Computed properties of LaPdNiGe2 (P4/nmm)

The starting structure is a guess, made by putting other elements into another crystal's structure, and relaxing or resizing it with learned potentials.

r2SCAN: meta-GGA DFT (VASP), gave the structure
HSE06: hybrid DFT (VASP), at the r2SCAN geometry
PBEsol: plane-wave DFT (GPAW), relaxed for itself
SevenNet-l3i5: machine-learned potential, relaxed for itself

Computing times, on virtual CPUs of a shared Intel Xeon server
Method | k-points | One run
r2SCAN (VASP) | 7×7×3 | not given
PBEsol (GPAW) | 7×7×3 | 11 min on 4 CPUs
r2SCAN (VASP, second run) | 7×7×3 | not given
HSE06 (VASP) | 8×8×4 | not given
SevenNet-l3i5 | n/a | under 1 s on 1 CPU
One run is the wall time to compute the 10-atom cell from scratch, at fixed geometry with those k-points, plus any analysis of its bands, orbitals and charges, which differs between methods. HSE06 (VASP) takes its exact exchange from every second k-point along each axis.

The properties listed below are for a state with no moment on Ni. HSE06 tends to make a metal's bands too wide and its moments too large, so a GGA is often nearer to measurement. The density of states is a broadened average over interpolated bands, and can be 20% or more from the value at the Fermi level itself.

Property | Method and value
Formation energy (eV/atom) | r2SCAN gives −0.830, PBEsol gives −0.843, SevenNet-l3i5 gives −0.817
Volume per atom (Å³) | r2SCAN gives 18.06, PBEsol gives 17.62, SevenNet-l3i5 gives 18.47
Bulk modulus (GPa) | SevenNet-l3i5 gives 113
Density of states at E_F (states/eV per atom) | r2SCAN gives 0.56, HSE06 gives 0.38, PBEsol gives 0.61
Shear modulus (GPa) | SevenNet-l3i5 gives 31
Debye temperature from elasticity (K) | SevenNet-l3i5 gives 251
Highest phonon at Γ (cm⁻¹) | SevenNet-l3i5 gives 237

It has no band gap in r2SCAN. It has none in HSE06 either.

At 0 K, PBEsol in the program VASP finds no imaginary vibration at the zone centre.

The crystal is tetragonal (P4/nmm). Its primitive cell in POSCAR format:
LaPdNiGe2
1.0
4.2693 0 0
0 4.2693 0
0 0 9.9064
Ni Ge Pd La
2 4 2 2
Direct
0.5 0 0.6152
0 0.5 0.3848
0 0 0.5
0.5 0.5 0.5
0.5 0 0.8566
0 0.5 0.1434
0 0 0
0.5 0.5 0
0.5 0 0.2599
0 0.5 0.7401